Relaxed structures from a DFT study of atomic Br adsorbed on Si-terminated C54-TiSi2(111) precovered with 8.8 Si per nm²

They can include metastable forms and reference structures, such as a clean host or a free molecule. Learned potentials proposed many of the starting structures, and made any amorphous part.

A slab (Si60Ti24), relaxed in rev-vdW-DF2 with the first 30 atoms held:
84
Lattice="11.8869 0 0 -3.2621 11.4608 0 0 0 22.5" pbc="T T F"
Si 0.07 2.651 6
Si 6.014 2.651 6
Si 2.945 6.471 6
Si 8.889 6.471 6
Si -0.123 10.292 6
Si 5.82 10.292 6
Si 3.042 1.896 6.934
Si 8.986 1.896 6.934
Si -0.026 5.716 6.934
Si 5.917 5.716 6.934
Si 2.849 9.536 6.934
Si 8.792 9.536 6.934
Ti 5.072 0.384 7.256
Ti 11.016 0.384 7.256
Ti 2.004 4.204 7.256
Ti 7.947 4.204 7.256
Ti -1.065 8.024 7.256
Ti 4.879 8.024 7.256
Ti -0.968 3.448 8.19
Ti 4.975 3.448 8.19
Ti 1.907 7.269 8.19
Ti 7.85 7.269 8.19
Ti -1.162 11.089 8.19
Ti 4.782 11.089 8.19
Si 1.062 1.936 8.512
Si 7.005 1.936 8.512
Si 3.937 5.757 8.512
Si 9.88 5.757 8.512
Si 0.868 9.577 8.512
Si 6.812 9.577 8.512
Si 4.016 1.184 9.427
Si 9.959 1.184 9.427
Si 0.947 5.004 9.427
Si 6.89 5.003 9.427
Si -2.122 8.824 9.427
Si 3.822 8.824 9.427
Si 2.913 3.441 9.701
Si 8.857 3.441 9.701
Si -0.155 7.262 9.701
Si 5.788 7.262 9.701
Si 2.72 11.082 9.701
Si 8.663 11.082 9.701
Si -0.039 2.654 10.684
Si 5.904 2.654 10.684
Si 2.836 6.475 10.683
Si 8.779 6.475 10.683
Si -0.232 10.295 10.684
Si 5.711 10.295 10.684
Ti 2.023 1.158 10.99
Ti 7.967 1.158 10.99
Ti -1.045 4.979 10.99
Ti 4.898 4.979 10.99
Ti 1.83 8.799 10.99
Ti 7.773 8.799 10.99
Ti 4.933 0.385 11.933
Ti 10.876 0.385 11.933
Ti 1.863 4.205 11.932
Ti 7.806 4.205 11.932
Ti -1.205 8.025 11.932
Ti 4.738 8.025 11.932
Si 3.923 2.741 12.171
Si 9.866 2.741 12.171
Si 0.854 6.561 12.17
Si 6.798 6.561 12.17
Si -2.214 10.382 12.17
Si 3.73 10.382 12.17
Si 0.957 1.896 13.2
Si 6.901 1.896 13.2
Si 3.832 5.716 13.2
Si 9.775 5.716 13.2
Si 0.764 9.535 13.2
Si 6.707 9.535 13.2
Si 2.864 0.422 13.568
Si 8.808 0.422 13.568
Si -0.205 4.242 13.569
Si 5.739 4.242 13.569
Si 2.671 8.062 13.569
Si 8.615 8.062 13.569
Si 4.801 1.961 14.339
Si 10.744 1.961 14.34
Si 1.732 5.782 14.339
Si 7.675 5.782 14.34
Si -1.336 9.602 14.34
Si 4.607 9.602 14.34

A slab (Si60Ti24), relaxed in rev-vdW-DF2 with the first 30 atoms held:
84
Lattice="11.8869 0 0 -3.2621 11.4608 0 0 0 22.5" pbc="T T F"
Si 0.07 2.651 6
Si 6.014 2.651 6
Si 2.945 6.471 6
Si 8.889 6.471 6
Si -0.123 10.292 6
Si 5.82 10.292 6
Si 3.042 1.896 6.934
Si 8.986 1.896 6.934
Si -0.026 5.716 6.934
Si 5.917 5.716 6.934
Si 2.849 9.536 6.934
Si 8.792 9.536 6.934
Ti 5.072 0.384 7.256
Ti 11.016 0.384 7.256
Ti 2.004 4.204 7.256
Ti 7.947 4.204 7.256
Ti -1.065 8.024 7.256
Ti 4.879 8.024 7.256
Ti -0.968 3.448 8.19
Ti 4.975 3.448 8.19
Ti 1.907 7.269 8.19
Ti 7.85 7.269 8.19
Ti -1.162 11.089 8.19
Ti 4.782 11.089 8.19
Si 1.062 1.936 8.512
Si 7.005 1.936 8.512
Si 3.937 5.757 8.512
Si 9.88 5.757 8.512
Si 0.868 9.577 8.512
Si 6.812 9.577 8.512
Si 4.002 1.182 9.444
Si 9.966 1.205 9.426
Si 0.923 5.021 9.419
Si 3.84 8.857 9.44
Si 6.864 5.027 9.461
Si -2.161 8.849 9.451
Si 2.909 3.443 9.689
Si 8.85 3.438 9.682
Si -0.198 7.284 9.659
Si 5.793 7.281 9.73
Si 2.728 11.081 9.698
Si 8.674 11.1 9.717
Si -0.011 2.701 10.621
Si 2.894 6.534 10.586
Si 8.753 6.52 10.601
Si 5.707 10.342 10.595
Si 5.919 2.713 10.669
Si -0.198 10.302 10.693
Ti 7.951 1.207 10.985
Ti -1.106 4.982 11.03
Ti 1.846 8.813 11.019
Ti 1.999 1.142 11.114
Ti 4.839 4.989 11.118
Ti 7.709 8.819 11.144
Ti 5.007 0.369 11.895
Ti 10.938 0.406 11.918
Ti 1.916 4.198 11.894
Ti 7.872 4.174 11.929
Si 0.836 6.488 11.895
Ti 4.734 8.062 11.95
Ti -1.108 8.001 11.977
Si 3.909 2.651 12.092
Si 9.928 2.665 12.139
Si -2.238 10.287 12.127
Si 6.779 6.491 12.164
Si 3.939 10.565 12.291
Si 9.355 6.078 12.975
Si 0.589 2.31 13.053
Si 3.035 6.476 13.119
Si 6.251 10.008 13.067
Si 6.814 1.983 13.152
Si 0.594 9.526 13.184
Si 6.033 4.494 13.514
Si 3.121 0.307 13.571
Si 8.903 0.801 13.631
Si -0.046 4.682 13.569
Si 8.934 8.37 13.716
Si 2.839 9.034 13.663
Si 3.769 4.191 13.955
Si 0.852 0.219 14.143
Si 9.628 4.017 14.127
Si 6.657 7.938 14.111
Si 0.767 6.974 14.251
Si 4.808 1.845 14.451

A slab (BrSi60Ti24), relaxed in rev-vdW-DF2 with the first 30 atoms held:
85
Lattice="11.8869 0 0 -3.2621 11.4608 0 0 0 22.5" pbc="T T F"
Si 0.07 2.651 6
Si 6.014 2.651 6
Si 2.945 6.471 6
Si 8.889 6.471 6
Si -0.123 10.292 6
Si 5.82 10.292 6
Si 3.042 1.896 6.934
Si 8.986 1.896 6.934
Si -0.026 5.716 6.934
Si 5.917 5.716 6.934
Si 2.849 9.536 6.934
Si 8.792 9.536 6.934
Ti 5.072 0.384 7.256
Ti 11.016 0.384 7.256
Ti 2.004 4.204 7.256
Ti 7.947 4.204 7.256
Ti -1.065 8.024 7.256
Ti 4.879 8.024 7.256
Ti -0.968 3.448 8.19
Ti 4.975 3.448 8.19
Ti 1.907 7.269 8.19
Ti 7.85 7.269 8.19
Ti -1.162 11.089 8.19
Ti 4.782 11.089 8.19
Si 1.062 1.936 8.512
Si 7.005 1.936 8.512
Si 3.937 5.757 8.512
Si 9.88 5.757 8.512
Si 0.868 9.577 8.512
Si 6.812 9.577 8.512
Si 4.014 1.187 9.427
Si 9.956 1.189 9.427
Si 0.948 5.004 9.426
Si 6.891 5.002 9.426
Si -2.117 8.825 9.424
Si 3.822 8.825 9.436
Si 2.914 3.442 9.7
Si 8.859 3.443 9.705
Si -0.157 7.261 9.7
Si 5.793 7.258 9.705
Si 2.714 11.086 9.69
Si 8.664 11.08 9.702
Si -0.038 2.656 10.679
Si 5.906 2.655 10.684
Si 2.834 6.469 10.68
Si 8.78 6.469 10.685
Si -0.238 10.295 10.681
Si 5.726 10.293 10.707
Ti 2.023 1.161 10.991
Ti 7.974 1.154 11.012
Ti -1.045 4.977 10.987
Ti 4.902 4.983 10.989
Ti 1.82 8.789 10.986
Ti 7.78 8.788 10.979
Ti 4.915 0.397 11.925
Ti 10.883 0.395 11.929
Ti 1.86 4.2 11.926
Ti 7.809 4.204 11.936
Ti -1.201 8.029 11.937
Ti 4.737 8.025 11.963
Si 3.67 10.394 12.094
Si 3.922 2.752 12.174
Si 9.873 2.754 12.172
Si 0.855 6.55 12.163
Si 6.803 6.565 12.188
Si -2.216 10.384 12.18
Si 0.957 1.9 13.198
Si 6.886 1.895 13.194
Si 3.833 5.706 13.196
Si 9.781 5.703 13.201
Si 0.776 9.562 13.195
Si 6.832 9.594 13.203
Si 2.64 8.047 13.534
Si 2.86 0.428 13.578
Si 8.822 0.442 13.583
Si 5.744 4.243 13.566
Si -0.191 4.251 13.57
Si 8.624 8.036 13.573
Si 4.657 9.586 14.179
Si 4.793 1.968 14.345
Si 10.745 1.968 14.341
Si 1.742 5.789 14.341
Si -1.325 9.603 14.347
Si 7.69 5.776 14.359
Br 4.652 9.4 16.435

A slab (BrSi60Ti24), relaxed in rev-vdW-DF2 with the first 30 atoms held:
85
Lattice="11.8869 0 0 -3.2621 11.4608 0 0 0 22.5" pbc="T T F"
Si 0.07 2.651 6
Si 6.014 2.651 6
Si 2.945 6.471 6
Si 8.889 6.471 6
Si -0.123 10.292 6
Si 5.82 10.292 6
Si 3.042 1.896 6.934
Si 8.986 1.896 6.934
Si -0.026 5.716 6.934
Si 5.917 5.716 6.934
Si 2.849 9.536 6.934
Si 8.792 9.536 6.934
Ti 5.072 0.384 7.256
Ti 11.016 0.384 7.256
Ti 2.004 4.204 7.256
Ti 7.947 4.204 7.256
Ti -1.065 8.024 7.256
Ti 4.879 8.024 7.256
Ti -0.968 3.448 8.19
Ti 4.975 3.448 8.19
Ti 1.907 7.269 8.19
Ti 7.85 7.269 8.19
Ti -1.162 11.089 8.19
Ti 4.782 11.089 8.19
Si 1.062 1.936 8.512
Si 7.005 1.936 8.512
Si 3.937 5.757 8.512
Si 9.88 5.757 8.512
Si 0.868 9.577 8.512
Si 6.812 9.577 8.512
Si 4.02 1.186 9.427
Si 9.956 1.185 9.422
Si 0.956 5.008 9.421
Si 6.874 5.01 9.449
Si -2.125 8.826 9.418
Si 3.826 8.819 9.429
Si 2.912 3.447 9.702
Si 8.845 3.445 9.717
Si -0.164 7.261 9.681
Si 5.804 7.268 9.719
Si 2.722 11.075 9.695
Si 8.658 11.082 9.694
Si -0.043 2.645 10.681
Si 5.907 2.658 10.694
Si 2.821 6.475 10.658
Si 8.777 6.478 10.683
Si -0.236 10.295 10.666
Si 5.715 10.293 10.687
Ti -1.047 4.967 10.95
Ti 2.015 1.153 10.98
Ti 7.971 1.15 10.983
Ti 1.828 8.801 10.985
Ti 7.78 8.805 10.988
Ti 4.898 4.995 11.1
Ti 4.934 0.371 11.916
Ti 10.875 0.38 11.926
Ti 1.846 4.202 11.939
Ti 4.74 8.028 11.931
Ti -1.193 8.058 11.9
Ti 7.823 4.221 12.001
Si 0.818 6.565 12.14
Si 3.906 2.705 12.17
Si 9.868 2.731 12.173
Si 6.829 6.594 12.226
Si -2.221 10.386 12.158
Si 3.736 10.383 12.174
Si 3.657 5.832 13.104
Si 9.875 5.784 13.125
Si 6.91 1.803 13.219
Si 0.955 1.883 13.201
Si 0.749 9.546 13.171
Si 6.725 9.511 13.215
Si 2.859 0.407 13.547
Si 5.667 4.057 13.473
Si -0.233 4.224 13.524
Si 8.842 0.41 13.57
Si 2.673 8.117 13.597
Si 8.646 8.06 13.585
Si 4.811 1.817 14.345
Si 1.579 5.841 14.317
Si 7.863 5.779 14.341
Si -1.334 9.595 14.324
Si 4.621 9.599 14.349
Si 10.754 1.974 14.364
Br 4.899 5.2 15.491
